Relaxed structures: amorphous As18S76Te6

A learned potential made each cell by melting and quenching, and DFT then relaxed it at 0 K.

A cell of the glass, with its volume free (As18S76Te6), relaxed in r2SCAN+rVV10:
100
Lattice="14.1193 0 0 0 14.1193 0 0 0 14.1193" pbc="T T T"
S 7.038 12.777 0.344
As 3.489 12.916 0.404
S 0.157 13.73 0.954
S 1.998 0.45 1.084
S 0.984 4.788 1.051
S 10.37 5.938 1.158
S 2.338 11.119 1.161
S 6.504 0.421 1.259
As 8.667 1.181 1.313
S 9.181 10.32 1.29
S 5.873 9.988 1.54
S 10.773 11.571 1.559
S 11.439 7.532 1.898
As 2.104 6.489 2.075
As 7.469 11.497 2.165
S 4.03 3.827 2.297
S 5.991 4.399 2.506
S 5.857 8.432 2.835
S 13.868 12.796 2.77
S 8.748 2.531 3.126
S 0.075 9.075 3.151
As 1.848 12.028 3.213
S 10.486 8.396 3.528
S 2.919 4.96 3.594
S 0.514 7.163 3.603
As 6.592 2.644 3.783
S 4.16 8.962 3.988
S 0.169 2.139 4.248
S 4.923 12.57 4.152
S 1.211 10.271 4.454
S 12.601 1.075 4.725
S 8.269 6.469 4.769
S 11.546 7.772 5.141
S 7.9 13.713 5.065
As 6.763 11.758 5.236
S 11.319 2.554 5.404
S 4.073 13.969 5.367
S 1.453 2.088 5.842
S 6.804 5.547 5.83
S 9.681 13.123 5.841
S 7.139 3.542 5.864
Te 10.452 5.792 6.069
Te 4.652 8.529 6.275
S 0.052 5.139 6.419
S 3.115 6.623 6.515
S 2.865 12.9 6.606
S 11.075 2.468 7.45
S 6.281 11.416 7.414
S 13.942 11.465 7.379
As 0.253 3.155 7.475
S 12.706 6.016 7.537
S 13.915 9.424 7.579
S 9.261 1.563 7.755
S 9.561 13.667 7.843
S 7.907 8.194 8.073
S 2.361 7.001 8.381
S 5.089 0.763 8.461
Te 9.599 6.573 8.643
As 1.851 9.193 8.576
Te 4.379 12.442 8.641
S 2.074 3.583 8.773
S 13.566 0.141 9.067
S 5.599 5.735 9.269
As 13.974 12.081 9.572
As 2.258 1.598 9.9
As 6.82 7.56 9.992
S 5.263 9.226 10.028
S 4.565 1.623 10.174
S 11.784 11.769 10.16
As 11.6 14.032 10.245
S 0.843 8.605 10.521
S 8.14 11.556 10.604
S 7.995 0.828 10.818
S 7.421 3.752 11.001
Te 11.195 8.302 11.011
S 5.595 4.798 11.054
As 13.856 3.278 11.437
S 4.912 12.577 11.494
S 8.931 13.275 11.51
S 0.242 5.465 11.59
S 1.771 2.264 11.983
S 10.735 6.098 12.003
As 2.439 8.638 12.123
S 7.836 10.246 12.123
As 5.567 9.854 12.237
S 12.703 0.31 12.263
S 3.04 12.39 12.341
S 3.237 6.489 12.393
As 6.925 2.096 12.467
S 6.257 7.734 13.011
S 11.6 9.218 13.215
S 12.904 3.326 13.477
S 9.398 6.442 13.528
S 11.19 0.22 13.613
Te 13.695 10.333 13.613
As 13.514 5.535 13.717
S 8.596 2.783 13.815
S 0.904 8.322 13.763
S 11.164 12.206 13.752
S 4.517 7.099 13.874

A cell of the glass, with its volume free (As18S76Te6), relaxed in r2SCAN+rVV10:
100
Lattice="13.934 0 0 0 13.934 0 0 0 13.934" pbc="T T T"
S 2.379 1.54 0.054
S 7.224 0.335 0.259
S 10.342 1.279 0.419
As 13.786 4.778 0.443
S 1.918 13.545 0.525
S 7.947 8.962 0.563
S 5.589 1.228 1.044
Te 13.148 9.534 1.01
Te 6.624 5.406 1.092
S 11.354 11.154 1.057
As 11.072 6.565 1.357
As 13.868 13.617 1.721
S 1.623 4.24 1.822
S 12.167 4.627 2.027
S 3.772 10.012 2.108
As 10.449 1.175 2.702
S 12.119 8.096 2.708
As 8.713 8.721 2.71
S 1.35 6.021 2.84
S 9.237 6.478 2.772
S 9.116 13.238 2.874
As 3.459 6.787 3.144
S 0.591 12.002 3.193
As 5.963 1.307 3.321
S 0.264 1.419 3.254
S 9.061 2.864 3.297
S 6.535 8.492 3.344
S 2.637 8.935 3.403
S 5.106 3.379 3.693
S 4.01 0.377 4.02
S 12.814 12.29 4.264
S 10.317 3.829 4.608
S 6.408 10.163 4.601
S 9.586 12.754 4.777
As 3.384 2.4 4.854
As 13.074 0.548 4.981
S 3.229 5.723 5.204
S 0.16 7.884 5.464
S 9.992 7.956 5.475
S 3.441 10.857 5.925
S 7.868 13.307 5.935
S 5.047 9.584 6.049
S 1.042 0.273 6.215
S 12.857 6.399 6.17
S 4.972 5.633 6.306
As 10.113 2.413 6.374
S 10.646 9.43 6.698
As 8.667 6.702 6.843
S 0.27 9.395 6.824
S 4.234 1.912 6.944
S 8.015 3.073 6.917
S 7.825 11.696 7.17
S 13.28 3.214 7.379
S 3.861 12.277 7.354
As 0.44 5.228 7.464
S 7.401 8.493 7.485
S 0.335 12.951 7.666
S 11.334 3.748 7.808
As 10.963 12.292 8.047
S 2.867 2.881 8.134
S 1.758 8.787 8.124
As 4.112 6.266 8.325
As 11.604 8.203 8.412
Te 7.735 1.308 8.523
S 10.029 6.59 8.611
S 11.532 0.412 8.902
S 8.862 12.171 8.88
S 3.828 4.195 9.349
As 3.883 11.102 9.306
S 13.513 13.909 9.317
S 6.09 6.21 9.447
S 6.846 8.119 9.403
S 13.715 5.717 9.549
S 12.076 11.033 9.674
S 10.742 9.538 10.033
S 5.279 12.777 10.065
S 8.633 4.232 10.186
Te 0.801 8.019 10.214
S 2.045 11.98 10.431
S 7.302 2.776 10.471
Te 10.75 3.628 11.298
S 1.169 10.502 11.428
S 7.882 11.181 11.743
S 11.09 5.951 11.869
S 4.993 12.795 12.053
As 8.948 6.763 12.244
S 9.262 12.648 12.218
S 1.109 2.218 12.53
S 12.506 13.461 12.543
As 11.4 11.664 12.62
S 4.336 8.082 12.734
S 6.213 11.233 12.87
S 12.905 8.34 13.007
S 4.982 4.901 13.227
S 3.508 6.246 13.43
S 9.694 8.604 13.49
S 13.332 2.679 13.579
S 8.577 5.066 13.721
Te 2.882 9.678 13.745
S 8.513 1.952 13.842

A cell of the glass, with its volume free (As18S76Te6), relaxed in r2SCAN+rVV10:
100
Lattice="13.948 0 0 0 13.948 0 0 0 13.948" pbc="T T T"
S 7.994 7.505 0.169
S 5.154 5.431 0.331
S 13.813 5.872 0.707
S 0.018 7.93 0.754
S 10.116 10.142 0.945
Te 11.907 13.219 1.09
S 1.957 12.925 1.238
S 1.227 0.98 1.269
S 1.927 8.457 1.301
S 10.021 3.108 1.363
S 9.759 12.107 1.444
S 12.01 3.01 1.842
S 6.215 12.773 2.005
S 6.632 2.878 2.06
S 3.143 4.138 2.116
S 7.893 7.478 2.181
S 4.99 9.035 2.403
As 5.316 4.769 2.462
As 4.585 0.215 2.728
As 9.195 1.377 2.687
As 13.386 10.728 2.794
S 9.835 7.369 2.933
S 2.862 12.73 3.047
S 13.005 12.893 3.249
S 12.228 4.173 3.466
Te 6.331 10.871 3.456
As 1.703 8.242 3.561
S 7.692 2.622 3.844
S 2.281 4.823 3.873
S 3.953 8.203 3.946
S 11.516 10.017 4.135
S 10.951 1.175 4.197
Te 9.686 5.335 4.241
S 1.1 10.359 4.241
S 1.022 3.402 4.508
S 5.122 0.62 4.878
S 11.416 2.874 5.126
S 12.819 7.228 5.245
S 2.316 1.957 5.316
S 7.969 12.843 5.374
S 8.289 9.174 5.645
S 12.27 9.164 5.773
S 7.848 5.919 5.907
As 0.625 0.621 5.985
S 11.408 5.997 5.982
As 5.854 12.923 6.278
As 8.994 11.181 6.557
S 2.262 13.071 6.659
S 3.787 5.466 6.875
S 2.126 8.254 6.958
S 4.083 8.592 7.116
S 8.13 4.356 7.175
S 4.798 3.84 7.295
S 6.304 0.662 7.774
S 0.297 1.888 7.849
As 7.641 8.628 7.754
S 1.321 11.691 7.804
S 12.117 12.86 7.845
S 10.615 1.694 8.093
S 7.539 10.875 8.266
As 9.97 13.489 8.309
S 9.722 4.804 8.468
Te 2.222 5.988 8.682
S 9.666 8.137 8.735
Te 4.145 0.713 8.975
As 12.607 0.868 8.986
S 4.478 8.401 9.121
S 12.954 9.69 9.394
Te 5.809 5.089 9.635
S 9.162 6.372 9.637
S 1.122 12.64 9.674
As 2.832 9.624 10.164
S 3.556 4.758 10.343
S 4.352 11.229 10.485
As 13.146 11.756 10.587
S 10.075 13.124 10.568
As 7.867 13.412 10.995
S 4.689 1.458 11.173
S 8.954 2.501 11.304
As 13.421 8.638 11.315
S 12.687 5.337 11.61
S 6.377 6.593 11.611
S 10.985 2.48 11.692
S 8.607 10.063 11.674
S 0.337 1.594 12.138
S 3.151 8.374 12.102
As 3.372 12.422 12.164
S 11.33 8.307 12.306
S 0.167 10.566 12.298
S 7.544 11.606 12.43
S 13.523 13.72 12.44
S 11.171 4.398 12.542
S 5.154 13.838 12.452
S 8.15 1.144 12.589
As 10.638 10.396 12.666
S 0.415 5.11 12.849
S 4.735 9.331 12.943
As 7.221 5.444 13.322
S 1.971 1.749 13.522
S 3.939 10.964 13.87

A cell of the glass, with its volume free (As18S76Te6), relaxed in r2SCAN+rVV10:
100
Lattice="13.9311 0 0 0 13.9311 0 0 0 13.9311" pbc="T T T"
S 5.021 6.534 0.034
S 0.248 5.757 0.268
S 3.736 9.692 0.344
S 0.956 13.455 0.31
S 12.075 10.882 0.438
S 11.717 3.274 0.557
S 3.673 2.187 0.657
As 1.606 9.076 0.754
S 6.192 5.103 0.907
S 10.304 10.472 1.413
S 10.147 8.425 1.496
S 6.024 12.113 1.49
S 2.204 12.39 1.615
S 10.251 0.138 1.928
As 0.326 2.39 2.224
S 1.21 10.792 2.307
S 2.281 7.575 2.374
S 6 8.721 2.406
Te 8.005 1.055 2.475
S 8.665 3.344 2.544
S 12.303 3.56 2.505
Te 0.325 6.223 2.629
As 7.31 10.681 2.612
S 5.355 4.694 2.728
Te 4.911 2.261 2.841
S 13.506 0.396 2.932
S 12.928 8.285 3.229
S 10.952 7.891 3.328
As 11.429 0.661 3.804
S 1.623 3.216 3.968
S 5.539 8.039 4.237
S 4.153 13.047 4.296
S 11.526 12.382 4.48
As 7.888 4.119 4.607
S 6.729 11.111 4.805
S 3.969 9.336 4.874
S 6.382 2.619 5.203
As 2.249 13.86 5.31
S 10.917 4.675 5.42
S 8.403 11.938 5.474
S 0.526 3.932 5.572
S 2.666 8.183 5.829
S 13.096 12.286 5.758
S 9.549 3.227 5.89
S 8.605 8.6 5.971
As 5.097 13.357 6.334
S 9.584 10.265 6.375
S 2.021 11.97 6.61
S 3.597 1.114 6.658
Te 4.665 4.56 6.714
S 12.49 1.746 6.942
S 0.471 2.574 7.072
Te 10.815 6.33 7.175
S 7.032 8.345 7.382
S 10.395 13.45 7.369
S 3.861 11.819 7.517
S 3.606 7.903 7.739
As 12.608 13.5 7.661
As 0.142 7.361 8.107
S 3.201 5.991 8.191
S 12.462 8.995 8.213
S 12.686 5.584 8.489
S 5.532 3.353 8.566
S 7.475 0.003 8.853
S 7.343 4.372 8.889
As 7.437 11.633 8.957
S 13.54 10.464 9.11
S 7.935 8.639 9.203
S 1.546 0.471 9.387
S 8.745 2.991 9.407
As 9.633 13.842 9.537
S 1.021 7.632 10.222
S 9.305 11.7 10.254
S 2.382 2.074 10.39
S 5.758 11.76 10.501
As 7.472 6.996 10.833
S 12.914 1.81 10.869
S 9.472 5.918 10.878
As 0.861 12.851 10.876
As 0.162 9.474 11.106
As 5.362 9.691 11.272
S 0.458 4.783 11.395
S 3.997 4.563 11.495
S 12.776 13.826 11.548
As 7.946 2.752 11.559
S 12.398 5.148 11.593
S 12.01 8.826 11.773
As 0.792 2.571 12.02
S 8.365 8.506 12.277
S 9.219 1.189 12.444
S 11.586 10.744 12.388
S 9.041 4.707 12.454
S 3.663 10.678 12.481
S 5.636 0.262 12.63
S 2.118 13.716 12.585
S 3.395 5.642 13.032
S 6.813 9.603 13.069
S 5.149 2.176 13.173
Te 7.647 13.284 13.671
As 11.94 5.463 13.812

A cell of the glass, with its volume free (As18S76Te6), relaxed in r2SCAN+rVV10:
100
Lattice="14.0626 0 0 0 14.0626 0 0 0 14.0626" pbc="T T T"
S 2.04 0.165 0.03
S 2.431 10.304 0.01
S 7.731 11.818 0.026
S 1.315 4.954 0.119
S 12.264 4.13 0.317
S 5.416 9.114 0.306
S 10.936 12.182 0.395
S 10.353 0.057 0.549
S 13.54 5.561 0.959
S 0.818 9.691 1.072
S 9.279 11.104 1.099
Te 6.976 13.884 1.089
As 6.52 5.878 1.31
S 2.745 5.178 1.526
S 4.803 13.104 1.753
S 8.513 6.818 1.952
S 9.595 2.571 2.519
S 2.887 3.436 2.658
Te 5.187 9.635 2.676
As 10.342 0.351 2.819
S 12.567 0.475 2.902
S 6.219 4.27 2.946
S 1.438 12.833 2.873
S 11.018 3.77 3.32
S 4.89 7.303 3.338
As 1.436 9.498 3.278
As 8.177 8.437 3.506
S 13.508 8.516 3.787
S 14.026 6.56 4.13
S 0.527 11.439 4.076
As 4.721 13.241 4.062
S 2.532 14.047 4.075
S 7.646 12.189 4.3
S 5.217 1.35 4.433
As 7.831 4.802 4.392
S 10.188 8.002 4.41
S 2.149 3.828 4.527
S 12.766 0.239 4.933
As 7.362 1.366 5.186
S 11.028 3.359 5.339
Te 6.541 7.106 5.301
As 13.114 2.444 5.393
S 11.248 11.232 5.381
S 3.543 4.794 5.673
S 5.258 9.848 5.678
As 2.669 6.96 5.838
S 7.193 3.453 6.106
S 0.48 6.43 6.115
As 9.967 9.454 6.147
Te 7.067 11.188 6.275
S 9.558 5.817 7.014
S 6.894 0.364 7.173
S 8.412 7.443 7.341
S 11.741 8.517 7.261
S 11.378 11.918 7.283
Te 1.617 1.304 7.61
S 13.116 2.183 7.598
S 0.506 10.446 7.552
S 8.816 13.771 7.564
S 3.286 7.02 8.003
As 3.747 9.239 8.271
S 3.801 0.613 8.484
As 12.457 10.263 8.47
Te 12.473 5.03 8.68
S 0.235 13.565 8.693
S 10.056 5.062 8.87
S 1.61 3.424 9.039
S 1.182 11.783 8.963
S 5.887 8.993 9.074
S 9.532 0.617 9.243
S 13.686 7.139 9.337
As 5.052 4.399 9.404
S 5.168 12.111 9.636
S 6.239 2.427 9.857
S 9.173 10.39 9.874
S 3.111 3.434 10.332
As 3.461 13.388 10.345
S 3.058 9.36 10.476
S 1.022 6.714 10.692
As 5.127 10.147 10.877
S 10.138 11.934 10.91
S 8.892 13.549 10.859
S 12.859 1.87 11.008
As 10.803 7.877 10.973
S 7.648 2.934 11.213
S 5.642 5.555 11.19
S 8.757 8.911 11.229
S 11.118 2.835 11.572
S 13.734 9.459 11.855
S 4.691 0.15 12.101
As 12.128 4.807 12.19
S 13.219 0.351 12.316
S 10.312 6.158 12.388
S 0.513 7.719 12.493
S 11.783 9.34 12.452
As 6.167 3.791 12.664
S 3.457 1.388 13.129
S 3.552 8.58 13.706
S 0.259 1.09 13.937
S 7.815 4.658 13.9

A cell of the glass, with its volume free (As18S76Te6), relaxed in r2SCAN+rVV10:
100
Lattice="13.9805 0 0 0 13.9805 0 0 0 13.9805" pbc="T T T"
S 3.161 10.403 0.198
S 3.139 5.373 0.269
As 6.914 7.526 0.376
S 6.153 13.236 0.412
S 0.459 1.92 0.503
S 6.667 9.722 0.961
S 13.389 12.898 0.98
S 3.697 3.684 1.263
Te 7.063 1.324 1.36
S 3.87 7.012 1.432
S 12.285 11.27 1.472
S 12.002 6.694 1.675
Te 12.244 2.935 1.828
As 1.99 10.888 2.214
As 5.191 5.704 2.774
S 12.76 8.199 2.819
S 8.71 12.502 2.847
S 3.103 12.828 2.808
S 0.831 7.818 2.875
As 2.191 3.948 3.006
Te 9.139 10.078 3.146
S 10.473 13.487 3.097
S 10.254 3.9 3.162
As 12.103 5.132 3.325
S 3.422 9.734 3.543
S 8.084 6.722 3.627
As 4.707 11.585 3.825
S 6.173 7.495 3.865
As 0.638 0.722 4.04
S 2.444 2.081 4.245
S 7.118 3.559 4.227
S 3.677 5.08 4.376
S 0.036 11.247 4.372
S 6.309 0.45 4.563
S 5.537 2.336 4.73
As 9.812 0.954 4.798
S 1.231 7.748 4.885
S 10.733 9.865 4.915
S 13.12 2.286 4.984
S 8.829 6.188 5.454
S 0.647 5.922 5.604
S 1.277 11.814 5.784
S 11.78 1.131 5.984
S 4.4 11.841 6.132
S 1.003 13.85 6.12
As 7.353 4.574 6.239
S 12.671 6.259 6.207
S 9.165 13.425 6.347
S 9.823 9.284 6.646
S 6.385 11.77 6.624
As 6.992 0.025 6.709
S 3.642 8.145 7.058
S 8.874 3.184 7.185
S 12.158 11.649 7.375
S 6.899 8.262 7.522
S 1.851 3.268 7.815
As 3.406 1.542 7.862
S 5.174 7.19 7.982
S 12.795 6.895 8.145
As 10.133 10.958 8.193
S 2.827 9.554 8.325
S 2.924 4.85 8.578
S 5.045 2.658 8.963
S 9.759 5.769 8.962
S 8.758 3.988 9.079
As 11.929 5.068 9.15
S 7.673 8.912 9.242
S 13.118 11.817 9.171
S 2.169 0.559 9.499
S 9.949 0.009 9.822
S 1.902 8.409 9.785
S 12.962 9.857 9.761
Te 7.12 11.429 9.824
S 10.917 9.644 9.929
S 3.923 3.983 10.105
Te 3.781 12.886 10.133
S 8 13.899 10.179
S 0.377 5.301 11.145
S 12.381 5.874 11.234
S 0.5 3.239 11.278
As 11.077 12.665 11.448
S 2.923 8.732 11.509
S 4.904 0.436 11.664
S 12.742 0.211 11.753
S 8.096 10.744 11.901
S 6.007 7.897 12.335
S 8.793 2.805 12.539
S 9.224 6.185 12.529
As 1.589 10.302 12.573
As 6.033 10.127 12.788
S 1.543 2.786 12.96
S 6.923 2.724 13.398
Te 12.109 9.967 13.428
S 10.068 13.155 13.419
S 0.183 8.753 13.49
S 4.397 13.879 13.579
S 11.752 4.073 13.718
S 9.138 7.767 13.812
As 11.924 0.41 13.86
As 9.499 4.431 13.963
